Relaxed surfaces of Ti2Co3Si (P63/mmc)

Miller indices refer to the conventional cell with roughly a = 4.8 Å, c = 7.5 Å. A slab's termination, or an adsorbate's site, needn't be the most stable one. Unless it was free, the lattice is the bulk crystal's, which may come from another functional.

A (0001) slab with SiTi2 beyond the crystal's formula (Co9Si4Ti8, net moment 1.5 μB), relaxed in r2SCAN:
21
Lattice="4.7848 0 0 -2.3924 4.1438 0 0 0 26.5319" pbc="T T F"
Si 0 0 7.617
Ti 0 2.763 7.581
Ti 2.392 1.381 8.255
Co 0 1.39 9.582
Co -1.188 3.449 9.582
Co 1.188 3.449 9.582
Ti 2.392 1.381 11.006
Si 0 0 11.452
Ti 0 2.763 11.882
Co 1.225 0.707 13.266
Co 3.56 0.707 13.266
Co 2.392 2.729 13.266
Ti 0 2.763 14.65
Si 0 0 15.08
Ti 2.392 1.381 15.526
Co 0 1.39 16.95
Co -1.188 3.449 16.95
Co 1.188 3.449 16.95
Ti 2.392 1.381 18.276
Si 0 0 18.915
Ti 0 2.763 18.951

A (0001) slab with Co2Si2Ti2 beyond the crystal's formula (Co20Si8Ti14, net moment 8.2 μB), relaxed in r2SCAN:
42
Lattice="4.7848 0 0 0 8.2875 0 0 0 26.5319" pbc="T T F"
Si 0 0.014 7.532
Ti 0 2.868 7.574
Si 2.392 4.118 7.579
Ti 2.392 6.811 7.585
Ti 2.392 1.375 8.19
Co 0 5.512 8.3
Co 0 1.391 9.544
Co 1.199 7.601 9.544
Co 3.586 7.601 9.544
Co 1.197 3.453 9.58
Co 3.588 3.453 9.58
Co 2.392 5.522 9.582
Ti 0 5.528 10.845
Ti 2.392 1.386 11.035
Si 2.392 4.153 11.487
Si 0 8.282 11.453
Ti 0 2.777 11.916
Ti 2.392 6.897 11.906
Co 1.222 0.701 13.266
Co 3.563 0.701 13.266
Co 2.392 2.727 13.266
Co 1.149 4.869 13.266
Co 3.635 4.869 13.266
Co 0 6.858 13.266
Ti 0 2.777 14.616
Ti 2.392 6.897 14.626
Si 2.392 4.153 15.045
Si 0 8.282 15.079
Ti 2.392 1.386 15.497
Ti 0 5.528 15.686
Co 2.392 5.522 16.95
Co 0 1.391 16.988
Co 1.197 3.453 16.952
Co 3.588 3.453 16.952
Co 1.199 7.601 16.988
Co 3.586 7.601 16.988
Co 0 5.512 18.232
Ti 2.392 1.375 18.342
Ti 2.392 6.811 18.947
Si 0 0.014 19
Ti 0 2.868 18.958
Si 2.392 4.118 18.953

A (0001) slab with Co2Si2Ti2 beyond the crystal's formula (Co20Si8Ti14, net moment 10.5 μB), relaxed in r2SCAN:
42
Lattice="4.7848 0 0 0 8.2875 0 0 0 26.5319" pbc="T T F"
Ti 0 2.762 7.527
Si 2.392 4.187 7.506
Si 0 8.272 7.482
Co 2.392 6.916 7.578
Ti 2.392 1.212 8.14
Ti 0 5.628 8.147
Co 0 1.385 9.523
Co 1.194 3.453 9.519
Co 3.59 3.453 9.519
Co 2.392 5.549 9.541
Co 1.204 7.588 9.555
Co 3.581 7.588 9.555
Ti 2.392 1.419 11.001
Ti 0 5.496 11.039
Si 2.392 4.144 11.444
Si 0 0.008 11.454
Ti 0 2.754 11.904
Ti 2.392 6.916 11.907
Co 1.222 0.712 13.266
Co 3.563 0.712 13.266
Co 2.392 2.737 13.266
Co 1.175 4.848 13.266
Co 3.61 4.848 13.266
Co 0 6.887 13.266
Ti 0 2.754 14.628
Ti 2.392 6.916 14.625
Si 0 0.008 15.078
Si 2.392 4.144 15.088
Ti 2.392 1.419 15.531
Ti 0 5.496 15.493
Co 0 1.385 17.009
Co 1.194 3.453 17.013
Co 3.59 3.453 17.013
Co 2.392 5.549 16.991
Co 1.204 7.588 16.977
Co 3.581 7.588 16.977
Ti 2.392 1.212 18.392
Ti 0 5.628 18.385
Ti 0 2.762 19.005
Si 2.392 4.187 19.026
Co 2.392 6.916 18.954
Si 0 8.272 19.05

A (0001) slab with Si2Ti2 beyond the crystal's formula (Co18Si8Ti14, net moment 3 μB), relaxed in r2SCAN:
40
Lattice="4.7848 0 0 0 8.2875 0 0 0 26.5319" pbc="T T F"
Si 2.392 4.296 7.635
Ti 2.392 6.913 7.647
Si 0 8.156 7.671
Ti 2.392 1.554 8.249
Ti 0 5.341 8.247
Co 0 1.435 9.513
Co 1.166 3.424 9.533
Co 3.619 3.424 9.533
Co 2.392 5.553 9.641
Co 1.214 7.594 9.609
Co 3.571 7.594 9.609
Ti 2.392 1.314 10.982
Ti 0 5.581 10.972
Si 2.392 4.13 11.446
Si 0 0.012 11.456
Ti 0 2.766 11.904
Ti 2.392 6.886 11.915
Co 1.224 0.716 13.266
Co 3.561 0.716 13.266
Co 2.392 2.733 13.266
Co 1.168 4.847 13.266
Co 3.617 4.847 13.266
Co 0 6.874 13.266
Ti 0 2.766 14.628
Ti 2.392 6.886 14.617
Si 0 0.012 15.076
Si 2.392 4.13 15.086
Ti 2.392 1.314 15.55
Ti 0 5.581 15.56
Co 2.392 5.553 16.89
Co 1.214 7.594 16.923
Co 3.571 7.594 16.923
Co 0 1.435 17.019
Co 1.166 3.424 16.999
Co 3.619 3.424 16.999
Ti 2.392 1.554 18.282
Ti 0 5.341 18.285
Si 2.392 4.296 18.897
Ti 2.392 6.913 18.885
Si 0 8.156 18.861

A (0001) slab with Co2Ti4 beyond the crystal's formula (Co20Si6Ti16, net moment 4.2 μB), relaxed in r2SCAN:
42
Lattice="4.7848 0 0 0 8.2875 0 0 0 26.5319" pbc="T T F"
Ti 0 2.675 7.462
Si 2.392 4.111 7.512
Ti 2.392 6.926 7.477
Co 0 8.238 7.619
Ti 0 5.404 8.223
Ti 2.392 1.406 8.253
Co 0 1.405 9.525
Co 1.192 3.451 9.543
Co 3.593 3.451 9.543
Co 2.392 5.537 9.513
Co 1.217 7.594 9.536
Co 3.568 7.594 9.536
Ti 0 5.572 11.03
Ti 2.392 1.412 11.073
Si 0 0.023 11.427
Si 2.392 4.171 11.431
Ti 0 2.803 11.881
Ti 2.392 6.913 11.901
Co 1.214 0.725 13.266
Co 3.57 0.725 13.266
Co 2.392 2.765 13.266
Co 1.173 4.87 13.266
Co 3.612 4.87 13.266
Co 0 6.907 13.266
Ti 2.392 6.913 14.631
Ti 0 2.803 14.651
Si 0 0.023 15.105
Si 2.392 4.171 15.101
Ti 2.392 1.412 15.459
Ti 0 5.572 15.502
Co 0 1.405 17.007
Co 1.192 3.451 16.989
Co 3.593 3.451 16.989
Co 2.392 5.537 17.019
Co 1.217 7.594 16.996
Co 3.568 7.594 16.996
Ti 2.392 1.406 18.279
Ti 0 5.404 18.309
Co 0 8.238 18.913
Si 2.392 4.111 19.02
Ti 0 2.675 19.07
Ti 2.392 6.926 19.054

A (0001) slab with Ti2 beyond the crystal's formula (Co18Si6Ti14, net moment 1.5 μB), relaxed in r2SCAN:
38
Lattice="4.7848 0 0 0 8.2875 0 0 0 26.5319" pbc="T T F"
Ti 2.392 6.939 7.659
Si 0 8.154 7.69
Ti 2.392 1.42 8.387
Ti 0 5.425 8.38
Co 0 1.431 9.541
Co 1.166 3.435 9.547
Co 3.619 3.435 9.547
Co 2.392 5.469 9.484
Co 1.21 7.568 9.625
Co 3.574 7.568 9.625
Ti 2.392 1.352 11
Ti 0 5.601 10.988
Si 0 0.043 11.448
Si 2.392 4.171 11.457
Ti 0 2.78 11.91
Ti 2.392 6.94 11.902
Co 1.218 0.736 13.266
Co 3.567 0.736 13.266
Co 2.392 2.77 13.266
Co 1.167 4.886 13.266
Co 3.618 4.886 13.266
Co 0 6.906 13.266
Ti 0 2.78 14.621
Ti 2.392 6.94 14.63
Si 0 0.043 15.084
Si 2.392 4.171 15.075
Ti 2.392 1.352 15.532
Ti 0 5.601 15.544
Co 1.21 7.568 16.907
Co 3.574 7.568 16.907
Co 0 1.431 16.991
Co 1.166 3.435 16.985
Co 3.619 3.435 16.985
Co 2.392 5.469 17.048
Ti 2.392 1.42 18.145
Ti 0 5.425 18.152
Si 0 8.154 18.842
Ti 2.392 6.939 18.873
